Relaxed structures from a DFT study of interstitial H at the (112)[1-10] symmetric tilt grain boundary in C11b WSi2

They can include metastable forms and reference structures, such as a clean host or a free molecule. Learned potentials proposed many of the starting structures, and made any amorphous part.

A periodic cell (HSi112W56), relaxed in r2SCAN with the first 20 atoms held:
169
Lattice="9.0838 0 0 4.5419 9.0292 0 0 0 28.2656" pbc="T T T"
W 1.135 0.499 0
W 5.677 0.499 0
W 5.677 5.014 0
W 10.219 5.014 0
Si 3.406 3.992 1.119
Si 7.948 3.992 1.119
Si 7.948 8.506 1.119
Si 12.49 8.506 1.119
Si 5.677 2.716 1.341
Si 10.219 2.716 1.341
Si 5.677 7.231 1.341
Si 10.219 7.231 1.341
Si 5.677 2.716 26.925
Si 10.219 2.716 26.925
Si 5.677 7.231 26.925
Si 10.219 7.231 26.925
Si 3.406 3.992 27.147
Si 7.948 3.992 27.147
Si 7.948 8.506 27.147
Si 12.49 8.506 27.147
W 3.405 1.678 2.212
W 7.947 1.678 2.213
W 3.405 6.192 2.213
W 7.947 6.192 2.213
Si 1.134 0.541 2.762
Si 5.676 0.541 2.762
Si 5.676 5.056 2.762
Si 10.218 5.056 2.762
Si 3.405 3.943 3.557
Si 7.946 3.943 3.556
Si 7.946 8.458 3.556
Si 12.488 8.458 3.557
W 5.675 2.808 4.099
W 10.217 2.808 4.099
W 5.675 7.322 4.099
W 10.217 7.322 4.099
Si 3.404 1.688 4.758
Si 7.946 1.688 4.758
Si 3.404 6.202 4.758
Si 7.946 6.202 4.758
Si 1.133 0.547 5.421
Si 5.675 0.547 5.421
Si 5.675 5.062 5.421
Si 10.216 5.062 5.421
W 3.403 3.949 6.106
W 7.945 3.949 6.106
W 7.945 8.464 6.106
W 12.487 8.464 6.106
Si 5.674 2.829 6.716
Si 10.216 2.829 6.716
Si 5.674 7.344 6.716
Si 10.216 7.344 6.716
Si 3.403 1.69 7.411
Si 7.944 1.691 7.412
Si 3.403 6.205 7.412
Si 7.944 6.205 7.412
W 1.131 0.571 8.028
W 5.674 0.571 8.028
W 5.673 5.085 8.027
W 10.216 5.085 8.028
Si 3.402 3.972 8.707
Si 7.944 3.972 8.706
Si 7.944 8.487 8.706
Si 12.486 8.487 8.707
Si 5.672 2.832 9.371
Si 10.215 2.832 9.371
Si 5.672 7.346 9.37
Si 10.213 7.346 9.37
W 3.401 1.712 10.037
W 7.945 1.714 10.038
W 3.401 6.225 10.039
W 7.942 6.226 10.035
Si 1.13 0.577 10.571
Si 5.673 0.576 10.571
Si 5.672 5.09 10.572
Si 10.214 5.092 10.571
Si 3.399 3.978 11.368
Si 7.943 3.979 11.365
Si 7.941 8.492 11.363
Si 12.482 8.494 11.368
W 5.673 2.844 11.921
W 10.215 2.848 11.93
W 5.67 7.356 11.917
W 10.211 7.358 11.919
Si 3.422 1.787 12.767
Si 7.938 1.804 12.788
Si 3.399 6.312 12.786
Si 7.932 6.324 12.788
Si 1.121 0.523 13.005
Si 5.673 0.528 13.011
Si 5.675 5.048 13.011
Si 10.195 5.063 13.008
W 3.355 3.997 14.147
W 7.92 4.022 14.14
W 7.931 8.547 14.139
W 12.483 8.535 14.134
H 1.683 2.901 14.498
Si 1.118 0.504 15.247
Si 5.695 0.521 15.249
Si 5.66 5.041 15.249
Si 10.172 5.092 15.247
Si 3.461 1.762 15.522
Si 7.935 1.798 15.471
Si 3.395 6.314 15.478
Si 7.927 6.325 15.474
W 10.223 2.845 16.284
W 5.671 7.35 16.349
W 5.682 2.838 16.35
W 10.213 7.361 16.353
Si 3.41 3.981 16.893
Si 7.945 3.978 16.899
Si 7.943 8.486 16.905
Si 12.487 8.491 16.899
Si 1.134 0.579 17.687
Si 5.679 0.574 17.694
Si 5.678 5.089 17.692
Si 10.222 5.09 17.688
W 3.399 1.714 18.228
W 7.961 1.718 18.223
W 3.403 6.224 18.228
W 7.95 6.224 18.23
Si 5.678 2.83 18.897
Si 10.224 2.823 18.914
Si 5.676 7.345 18.895
Si 10.218 7.346 18.897
Si 3.409 3.972 19.558
Si 7.947 3.972 19.558
Si 7.949 8.485 19.561
Si 12.492 8.486 19.559
W 1.137 0.57 20.236
W 5.68 0.571 20.235
W 5.678 5.084 20.237
W 10.22 5.084 20.231
Si 3.408 1.689 20.857
Si 7.949 1.69 20.854
Si 3.407 6.204 20.854
Si 7.949 6.203 20.854
Si 10.22 7.343 21.55
Si 5.678 2.829 21.55
Si 10.22 2.828 21.552
Si 5.678 7.342 21.551
W 3.407 3.949 22.159
W 7.949 3.949 22.159
W 7.95 8.463 22.158
W 12.491 8.463 22.158
Si 1.136 0.546 22.844
Si 5.678 0.546 22.845
Si 5.678 5.061 22.845
Si 10.22 5.061 22.844
Si 3.407 1.687 23.508
Si 7.949 1.687 23.508
Si 3.407 6.202 23.507
Si 7.949 6.202 23.508
W 5.678 2.807 24.166
W 10.22 2.807 24.166
W 5.678 7.322 24.166
W 10.22 7.322 24.166
Si 3.407 3.943 24.709
Si 7.949 3.943 24.709
Si 7.949 8.457 24.709
Si 12.491 8.457 24.709
Si 1.136 0.54 25.504
Si 5.678 0.54 25.504
Si 5.678 5.056 25.504
Si 10.22 5.056 25.504
W 3.407 1.677 26.053
W 7.949 1.677 26.052
W 3.407 6.192 26.053
W 7.949 6.192 26.053

A periodic cell (HSi112W56), relaxed in r2SCAN with the first 20 atoms held:
169
Lattice="9.0838 0 0 4.5419 9.0292 0 0 0 28.2656" pbc="T T T"
W 1.135 0.499 0
W 5.677 0.499 0
W 5.677 5.014 0
W 10.219 5.014 0
Si 3.406 3.992 1.119
Si 7.948 3.992 1.119
Si 7.948 8.506 1.119
Si 12.49 8.506 1.119
Si 5.677 2.716 1.341
Si 10.219 2.716 1.341
Si 5.677 7.231 1.341
Si 10.219 7.231 1.341
Si 5.677 2.716 26.925
Si 10.219 2.716 26.925
Si 5.677 7.231 26.925
Si 10.219 7.231 26.925
Si 3.406 3.992 27.147
Si 7.948 3.992 27.147
Si 7.948 8.506 27.147
Si 12.49 8.506 27.147
W 3.406 1.678 2.212
W 7.948 1.678 2.212
W 3.406 6.193 2.212
W 7.948 6.193 2.213
Si 1.135 0.541 2.762
Si 5.677 0.541 2.762
Si 5.677 5.056 2.762
Si 10.219 5.056 2.762
Si 3.406 3.944 3.557
Si 7.948 3.944 3.557
Si 7.948 8.459 3.557
Si 12.49 8.459 3.557
W 5.677 2.808 4.099
W 10.219 2.808 4.099
W 5.677 7.323 4.099
W 10.219 7.323 4.099
Si 3.406 1.688 4.758
Si 7.948 1.688 4.758
Si 3.406 6.203 4.758
Si 7.948 6.203 4.758
Si 1.135 0.548 5.422
Si 5.677 0.548 5.421
Si 5.677 5.063 5.421
Si 10.219 5.063 5.421
W 3.406 3.95 6.106
W 7.948 3.95 6.106
W 7.947 8.464 6.106
W 12.489 8.464 6.106
Si 5.677 2.83 6.716
Si 10.218 2.83 6.716
Si 5.677 7.344 6.716
Si 10.219 7.344 6.716
Si 3.406 1.691 7.412
Si 7.948 1.691 7.412
Si 3.406 6.206 7.412
Si 7.947 6.206 7.412
W 1.135 0.571 8.028
W 5.676 0.571 8.027
W 5.676 5.086 8.027
W 10.218 5.086 8.028
Si 3.405 3.973 8.707
Si 7.947 3.973 8.707
Si 7.947 8.488 8.707
Si 12.489 8.488 8.707
Si 5.676 2.832 9.369
Si 10.218 2.833 9.371
Si 5.676 7.347 9.372
Si 10.218 7.348 9.37
W 3.405 1.712 10.035
W 7.947 1.712 10.035
W 3.406 6.229 10.037
W 7.946 6.229 10.037
Si 1.134 0.578 10.571
Si 5.676 0.576 10.571
Si 5.676 5.092 10.57
Si 10.218 5.092 10.571
Si 3.405 3.979 11.366
Si 7.947 3.979 11.366
Si 7.946 8.496 11.367
Si 12.49 8.496 11.368
W 5.676 2.841 11.916
W 10.218 2.844 11.919
W 5.676 7.363 11.931
W 10.218 7.358 11.92
Si 3.411 1.806 12.787
Si 7.942 1.806 12.787
Si 3.393 6.316 12.781
Si 7.96 6.316 12.781
Si 1.134 0.549 13.01
Si 5.676 0.529 13.009
Si 5.676 5.034 13.002
Si 10.218 5.043 13.011
W 3.413 4.029 14.137
W 7.939 4.029 14.137
W 7.97 8.536 14.143
W 12.465 8.536 14.142
H 5.685 7.243 14.491
Si 1.134 0.57 15.24
Si 5.676 5.016 15.245
Si 10.219 5.035 15.249
Si 5.676 0.525 15.255
Si 3.411 1.806 15.474
Si 7.941 1.807 15.474
Si 3.372 6.303 15.495
Si 7.981 6.302 15.495
W 5.677 7.348 16.27
W 5.676 2.834 16.351
W 10.218 2.845 16.351
W 10.218 7.352 16.351
Si 3.406 3.977 16.899
Si 7.946 3.976 16.899
Si 7.95 8.495 16.894
Si 12.486 8.495 16.894
Si 1.135 0.575 17.685
Si 5.676 0.576 17.693
Si 5.676 5.095 17.684
Si 10.218 5.089 17.693
W 3.402 1.709 18.229
W 7.951 1.709 18.229
W 3.42 6.234 18.227
W 7.933 6.234 18.227
Si 5.676 2.831 18.894
Si 10.218 2.832 18.894
Si 5.676 7.332 18.936
Si 10.218 7.345 18.897
Si 3.406 3.971 19.559
Si 7.947 3.971 19.559
Si 7.95 8.488 19.557
Si 12.487 8.488 19.557
W 1.135 0.57 20.229
W 5.677 0.57 20.237
W 5.677 5.084 20.236
W 10.218 5.087 20.233
Si 3.406 1.689 20.854
Si 7.947 1.689 20.854
Si 3.404 6.204 20.857
Si 7.949 6.204 20.857
Si 10.219 2.829 21.549
Si 5.677 2.826 21.552
Si 5.677 7.343 21.555
Si 10.219 7.343 21.55
W 3.405 3.948 22.158
W 7.949 3.948 22.158
W 7.947 8.464 22.159
W 12.49 8.464 22.159
Si 1.135 0.547 22.844
Si 5.677 0.546 22.845
Si 5.677 5.061 22.844
Si 10.219 5.061 22.845
Si 3.406 1.687 23.508
Si 7.948 1.687 23.508
Si 3.406 6.202 23.508
Si 7.948 6.202 23.508
W 5.677 2.807 24.166
W 10.219 2.807 24.166
W 5.677 7.322 24.166
W 10.219 7.322 24.166
Si 3.406 3.942 24.709
Si 7.948 3.942 24.709
Si 7.948 8.458 24.709
Si 12.49 8.458 24.709
Si 1.135 0.541 25.504
Si 5.677 0.541 25.504
Si 5.677 5.055 25.504
Si 10.219 5.055 25.504
W 3.406 1.677 26.053
W 7.948 1.677 26.053
W 3.406 6.192 26.052
W 7.948 6.192 26.052

A periodic cell (HSi112W56), relaxed in r2SCAN with the first 20 atoms held:
169
Lattice="9.0838 0 0 4.5419 9.0292 0 0 0 28.2656" pbc="T T T"
W 1.135 0.499 0
W 5.677 0.499 0
W 5.677 5.014 0
W 10.219 5.014 0
Si 3.406 3.992 1.119
Si 7.948 3.992 1.119
Si 7.948 8.506 1.119
Si 12.49 8.506 1.119
Si 5.677 2.716 1.341
Si 10.219 2.716 1.341
Si 5.677 7.231 1.341
Si 10.219 7.231 1.341
Si 5.677 2.716 26.925
Si 10.219 2.716 26.925
Si 5.677 7.231 26.925
Si 10.219 7.231 26.925
Si 3.406 3.992 27.147
Si 7.948 3.992 27.147
Si 7.948 8.506 27.147
Si 12.49 8.506 27.147
W 3.406 1.676 2.212
W 7.948 1.676 2.211
W 3.407 6.191 2.212
W 7.948 6.191 2.212
Si 1.136 0.539 2.757
Si 5.677 0.539 2.758
Si 5.677 5.053 2.758
Si 10.219 5.054 2.758
Si 3.406 3.941 3.554
Si 7.948 3.942 3.554
Si 7.949 8.456 3.554
Si 12.49 8.455 3.553
W 5.677 2.805 4.097
W 10.219 2.805 4.097
W 5.677 7.319 4.097
W 10.22 7.32 4.098
Si 3.407 1.685 4.755
Si 7.948 1.684 4.752
Si 3.406 6.198 4.754
Si 7.948 6.199 4.755
Si 1.136 0.542 5.413
Si 5.678 0.543 5.417
Si 5.677 5.057 5.417
Si 10.219 5.058 5.417
W 3.406 3.945 6.104
W 7.948 3.946 6.101
W 7.949 8.46 6.104
W 12.49 8.459 6.102
Si 5.677 2.824 6.71
Si 10.219 2.825 6.709
Si 5.678 7.338 6.708
Si 10.219 7.339 6.712
Si 3.407 1.685 7.408
Si 7.95 1.683 7.395
Si 3.404 6.198 7.407
Si 7.948 6.199 7.407
W 1.136 0.565 8.022
W 5.677 0.566 8.027
W 5.676 5.079 8.025
W 10.218 5.079 8.027
Si 3.407 3.966 8.702
Si 7.948 3.97 8.697
Si 7.952 8.479 8.7
Si 12.488 8.476 8.695
Si 5.676 2.827 9.365
Si 10.223 2.829 9.361
Si 5.672 7.326 9.354
Si 10.216 7.34 9.366
W 3.406 1.708 10.037
W 7.941 1.705 10.009
W 3.404 6.218 10.031
W 7.945 6.221 10.034
Si 1.198 0.521 10.539
Si 5.677 0.571 10.575
Si 5.675 5.084 10.573
Si 10.216 5.086 10.574
Si 12.469 8.454 11.348
Si 3.405 3.974 11.369
Si 7.934 3.996 11.369
Si 7.957 8.481 11.37
H 8.888 1.557 11.559
W 5.686 2.833 11.921
W 10.214 2.839 11.924
W 10.213 7.347 11.916
W 5.671 7.357 11.911
Si 3.409 1.804 12.798
Si 3.402 6.313 12.802
Si 7.94 6.314 12.796
Si 1.172 0.508 13.037
Si 5.645 0.507 13.018
Si 7.84 1.812 12.986
Si 5.665 5.043 13.018
Si 10.215 5.043 13.021
W 3.401 4.021 14.132
W 7.94 4.028 14.143
W 7.944 8.535 14.132
W 12.483 8.539 14.137
Si 1.124 0.534 15.268
Si 5.667 0.532 15.262
Si 5.672 5.047 15.258
Si 10.218 5.046 15.259
Si 3.4 1.805 15.487
Si 7.948 1.801 15.542
Si 3.402 6.315 15.488
Si 7.943 6.322 15.49
W 5.674 2.845 16.354
W 10.214 2.845 16.355
W 5.672 7.359 16.352
W 10.216 7.359 16.351
Si 3.403 3.98 16.906
Si 7.943 3.988 16.911
Si 7.943 8.495 16.905
Si 12.486 8.491 16.909
Si 1.134 0.575 17.704
Si 5.671 0.576 17.701
Si 5.673 5.092 17.698
Si 10.216 5.093 17.699
W 3.402 1.714 18.235
W 7.944 1.714 18.239
W 3.402 6.228 18.235
W 7.944 6.229 18.236
Si 5.673 2.833 18.901
Si 10.216 2.833 18.902
Si 5.673 7.347 18.901
Si 10.216 7.347 18.901
Si 3.403 3.973 19.564
Si 7.945 3.974 19.566
Si 7.945 8.488 19.564
Si 12.487 8.487 19.565
W 1.132 0.572 20.244
W 5.674 0.572 20.244
W 5.674 5.086 20.243
W 10.216 5.086 20.243
Si 3.404 1.691 20.859
Si 7.945 1.691 20.863
Si 3.404 6.205 20.859
Si 7.945 6.206 20.859
Si 5.675 2.83 21.554
Si 10.217 2.83 21.554
Si 5.675 7.344 21.554
Si 10.216 7.344 21.553
W 3.404 3.95 22.164
W 7.946 3.95 22.165
W 7.946 8.464 22.164
W 12.488 8.464 22.164
Si 1.133 0.548 22.849
Si 5.675 0.548 22.848
Si 5.675 5.063 22.848
Si 10.217 5.063 22.848
Si 3.405 1.688 23.511
Si 7.947 1.688 23.511
Si 3.405 6.203 23.511
Si 7.947 6.203 23.511
W 5.676 2.808 24.17
W 10.218 2.808 24.17
W 5.676 7.323 24.17
W 10.218 7.323 24.17
Si 3.405 3.944 24.712
Si 7.947 3.944 24.712
Si 7.947 8.459 24.711
Si 12.489 8.459 24.712
Si 1.135 0.541 25.506
Si 5.676 0.541 25.505
Si 5.676 5.056 25.505
Si 10.218 5.056 25.505
W 3.405 1.678 26.055
W 7.947 1.678 26.056
W 3.406 6.193 26.055
W 7.947 6.193 26.055

A periodic cell (HSi112W56), relaxed in r2SCAN with the first 20 atoms held:
169
Lattice="9.0838 0 0 4.5419 9.0292 0 0 0 28.2656" pbc="T T T"
W 1.135 0.499 0
W 5.677 0.499 0
W 5.677 5.014 0
W 10.219 5.014 0
Si 3.406 3.992 1.119
Si 7.948 3.992 1.119
Si 7.948 8.506 1.119
Si 12.49 8.506 1.119
Si 5.677 2.716 1.341
Si 10.219 2.716 1.341
Si 5.677 7.231 1.341
Si 10.219 7.231 1.341
Si 5.677 2.716 26.925
Si 10.219 2.716 26.925
Si 5.677 7.231 26.925
Si 10.219 7.231 26.925
Si 3.406 3.992 27.147
Si 7.948 3.992 27.147
Si 7.948 8.506 27.147
Si 12.49 8.506 27.147
W 3.406 1.676 2.21
W 7.948 1.676 2.212
W 3.406 6.191 2.212
W 7.948 6.191 2.211
Si 1.135 0.538 2.757
Si 5.677 0.538 2.757
Si 5.677 5.053 2.757
Si 10.219 5.053 2.757
Si 3.406 3.941 3.553
Si 7.948 3.939 3.553
Si 7.948 8.455 3.552
Si 12.49 8.455 3.554
W 5.677 2.804 4.095
W 10.219 2.804 4.095
W 5.677 7.319 4.096
W 10.218 7.319 4.097
Si 3.406 1.684 4.749
Si 7.948 1.683 4.754
Si 3.406 6.198 4.754
Si 7.948 6.196 4.751
Si 1.133 0.542 5.414
Si 5.678 0.542 5.414
Si 5.677 5.056 5.415
Si 10.219 5.056 5.415
W 3.406 3.945 6.102
W 7.947 3.942 6.102
W 7.947 8.457 6.099
W 12.489 8.459 6.104
Si 5.678 2.825 6.71
Si 10.217 2.825 6.71
Si 5.676 7.337 6.709
Si 10.219 7.337 6.709
Si 3.405 1.675 7.377
Si 7.947 1.682 7.406
Si 3.405 6.2 7.407
Si 7.947 6.194 7.403
W 1.139 0.565 8.022
W 5.672 0.565 8.022
W 5.673 5.077 8.025
W 10.221 5.077 8.025
Si 3.405 3.975 8.698
Si 7.947 3.956 8.695
Si 7.947 8.472 8.688
Si 12.489 8.48 8.703
Si 5.674 2.829 9.366
Si 10.22 2.829 9.366
Si 5.672 7.336 9.362
Si 10.222 7.336 9.363
W 3.405 1.7 10.024
W 7.947 1.708 10.032
W 3.405 6.22 10.04
W 7.947 6.198 10.012
Si 1.104 0.572 10.564
Si 5.706 0.572 10.564
Si 5.675 5.083 10.574
Si 10.219 5.083 10.574
Si 7.947 8.338 11.314
Si 3.405 3.976 11.381
Si 7.947 3.968 11.371
Si 12.489 8.49 11.376
H 3.404 0.975 11.589
W 5.668 2.844 11.918
W 10.226 2.844 11.918
W 5.684 7.357 11.915
W 10.21 7.357 11.915
Si 7.947 1.802 12.797
Si 3.405 6.323 12.8
Si 7.947 6.305 12.838
Si 1.152 0.531 13.017
Si 5.658 0.531 13.017
Si 3.405 1.873 13.024
Si 5.676 5.045 13.021
Si 10.218 5.045 13.021
W 7.947 4.026 14.136
W 12.489 8.544 14.13
W 3.405 4.057 14.166
W 7.947 8.546 14.155
Si 1.121 0.54 15.259
Si 5.69 0.54 15.259
Si 5.679 5.058 15.263
Si 10.216 5.058 15.263
Si 7.947 1.811 15.487
Si 3.405 6.339 15.499
Si 7.947 6.322 15.498
Si 3.405 1.808 15.56
W 5.676 2.855 16.357
W 10.218 2.854 16.357
W 5.677 7.369 16.355
W 10.217 7.369 16.355
Si 3.405 3.998 16.918
Si 7.947 3.988 16.91
Si 7.947 8.502 16.909
Si 12.489 8.504 16.911
Si 1.133 0.585 17.702
Si 5.677 0.585 17.702
Si 5.676 5.101 17.702
Si 10.218 5.101 17.702
W 3.405 1.722 18.244
W 7.947 1.722 18.238
W 3.405 6.238 18.243
W 7.947 6.236 18.238
Si 5.677 2.841 18.904
Si 10.217 2.841 18.904
Si 5.676 7.356 18.904
Si 10.218 7.356 18.904
Si 3.405 3.981 19.57
Si 7.947 3.98 19.566
Si 7.947 8.495 19.567
Si 12.489 8.495 19.567
W 1.135 0.579 20.246
W 5.676 0.579 20.246
W 5.677 5.093 20.246
W 10.218 5.093 20.246
Si 3.405 1.697 20.866
Si 7.947 1.697 20.861
Si 3.406 6.212 20.862
Si 7.947 6.212 20.861
Si 5.677 2.836 21.556
Si 10.218 2.836 21.556
Si 5.676 7.35 21.555
Si 10.218 7.35 21.555
W 3.406 3.955 22.167
W 7.948 3.955 22.166
W 7.948 8.469 22.166
W 12.489 8.47 22.166
Si 1.135 0.553 22.85
Si 5.677 0.553 22.85
Si 5.677 5.067 22.85
Si 10.219 5.067 22.85
Si 3.406 1.692 23.513
Si 7.948 1.692 23.512
Si 3.406 6.207 23.512
Si 7.948 6.207 23.512
W 5.677 2.811 24.172
W 10.219 2.811 24.172
W 5.677 7.326 24.172
W 10.219 7.326 24.172
Si 3.406 3.947 24.713
Si 7.948 3.947 24.712
Si 7.948 8.461 24.713
Si 12.49 8.461 24.712
Si 1.135 0.543 25.506
Si 5.677 0.543 25.506
Si 5.677 5.058 25.506
Si 10.219 5.058 25.506
W 3.406 1.679 26.057
W 7.948 1.679 26.057
W 3.406 6.194 26.057
W 7.948 6.194 26.057

A periodic cell (HSi112W56), relaxed in r2SCAN with the first 20 atoms held:
169
Lattice="9.0838 0 0 4.5419 9.0292 0 0 0 28.2656" pbc="T T T"
W 1.135 0.499 0
W 5.677 0.499 0
W 5.677 5.014 0
W 10.219 5.014 0
Si 3.406 3.992 1.119
Si 7.948 3.992 1.119
Si 7.948 8.506 1.119
Si 12.49 8.506 1.119
Si 5.677 2.716 1.341
Si 10.219 2.716 1.341
Si 5.677 7.231 1.341
Si 10.219 7.231 1.341
Si 5.677 2.716 26.925
Si 10.219 2.716 26.925
Si 5.677 7.231 26.925
Si 10.219 7.231 26.925
Si 3.406 3.992 27.147
Si 7.948 3.992 27.147
Si 7.948 8.506 27.147
Si 12.49 8.506 27.147
W 3.406 1.679 2.209
W 7.948 1.679 2.209
W 3.406 6.194 2.209
W 7.948 6.194 2.209
Si 1.135 0.542 2.759
Si 5.677 0.542 2.759
Si 5.677 5.057 2.759
Si 10.219 5.057 2.759
Si 3.406 3.946 3.553
Si 7.948 3.946 3.553
Si 7.948 8.461 3.553
Si 12.49 8.461 3.553
W 5.677 2.811 4.094
W 10.219 2.811 4.094
W 5.677 7.325 4.094
W 10.219 7.325 4.094
Si 3.406 1.691 4.753
Si 7.948 1.691 4.753
Si 3.406 6.206 4.753
Si 7.948 6.206 4.754
Si 1.135 0.552 5.416
Si 5.677 0.552 5.416
Si 5.677 5.066 5.416
Si 10.219 5.066 5.416
W 3.406 3.954 6.099
W 7.948 3.954 6.1
W 7.948 8.469 6.1
W 12.49 8.469 6.099
Si 5.677 2.834 6.71
Si 10.219 2.834 6.71
Si 5.677 7.349 6.71
Si 10.218 7.349 6.71
Si 3.406 1.696 7.404
Si 7.948 1.696 7.404
Si 3.406 6.212 7.404
Si 7.948 6.21 7.405
W 1.135 0.577 8.02
W 5.676 0.577 8.02
W 5.677 5.092 8.02
W 10.219 5.092 8.02
Si 3.406 3.978 8.695
Si 7.947 3.979 8.7
Si 7.947 8.493 8.698
Si 12.489 8.494 8.697
Si 5.677 2.84 9.362
Si 10.218 2.84 9.362
Si 5.677 7.354 9.362
Si 10.218 7.354 9.362
W 3.405 1.719 10.027
W 7.947 1.722 10.027
W 3.405 6.237 10.022
W 7.947 6.235 10.028
Si 1.135 0.584 10.564
Si 5.677 0.584 10.564
Si 5.678 5.099 10.563
Si 10.216 5.099 10.563
Si 3.405 3.987 11.337
Si 12.489 8.503 11.348
Si 7.947 3.989 11.362
Si 7.947 8.498 11.353
W 5.672 2.854 11.91
W 10.222 2.854 11.91
W 5.675 7.368 11.909
W 10.219 7.368 11.909
Si 3.405 1.798 12.76
Si 7.947 1.819 12.769
Si 3.406 6.328 12.764
Si 7.948 6.325 12.774
Si 1.134 0.541 13.004
Si 5.676 0.541 13.004
Si 5.656 5.06 13.003
Si 10.239 5.06 13.002
W 3.405 4.005 14.087
W 7.948 4.026 14.133
W 7.947 8.547 14.135
W 12.489 8.565 14.097
Si 1.142 0.53 15.245
Si 5.669 0.53 15.245
Si 5.76 5.034 15.237
Si 10.135 5.034 15.237
Si 3.406 1.804 15.47
Si 7.948 1.804 15.464
Si 7.948 6.33 15.465
Si 3.405 6.481 15.466
H 3.407 4.838 15.635
W 5.67 7.352 16.343
W 10.224 7.352 16.343
W 5.669 2.836 16.351
W 10.225 2.837 16.351
Si 7.947 3.972 16.907
Si 7.947 8.487 16.899
Si 12.489 8.516 16.931
Si 3.405 3.881 17.082
Si 1.137 0.57 17.693
Si 5.674 0.57 17.693
Si 5.666 5.087 17.686
Si 10.228 5.087 17.686
W 7.947 1.711 18.229
W 3.405 6.218 18.239
W 7.947 6.221 18.229
W 3.405 1.685 18.254
Si 5.684 2.823 18.906
Si 10.21 2.823 18.906
Si 5.678 7.339 18.897
Si 10.217 7.339 18.897
Si 3.406 3.959 19.61
Si 7.947 3.97 19.564
Si 7.947 8.466 19.574
Si 12.489 8.481 19.569
W 1.133 0.563 20.241
W 5.678 0.563 20.241
W 5.676 5.078 20.24
W 10.219 5.078 20.241
Si 3.406 1.677 20.868
Si 7.947 1.684 20.859
Si 3.406 6.202 20.86
Si 7.948 6.196 20.859
Si 5.678 2.822 21.558
Si 10.217 2.822 21.558
Si 5.676 7.337 21.554
Si 10.219 7.337 21.554
W 3.406 3.943 22.171
W 7.948 3.943 22.162
W 7.948 8.457 22.165
W 12.49 8.458 22.163
Si 1.135 0.541 22.85
Si 5.677 0.541 22.85
Si 5.677 5.057 22.849
Si 10.218 5.057 22.849
Si 3.406 1.683 23.514
Si 7.948 1.683 23.512
Si 3.406 6.198 23.513
Si 7.948 6.197 23.511
W 5.677 2.804 24.17
W 10.219 2.804 24.17
W 5.677 7.319 24.169
W 10.219 7.319 24.169
Si 3.406 3.94 24.716
Si 7.948 3.94 24.712
Si 7.948 8.454 24.713
Si 12.49 8.455 24.712
Si 1.135 0.538 25.508
Si 5.677 0.538 25.508
Si 5.678 5.053 25.508
Si 10.219 5.053 25.508
W 3.406 1.676 26.055
W 7.948 1.676 26.055
W 3.406 6.191 26.055
W 7.948 6.191 26.054
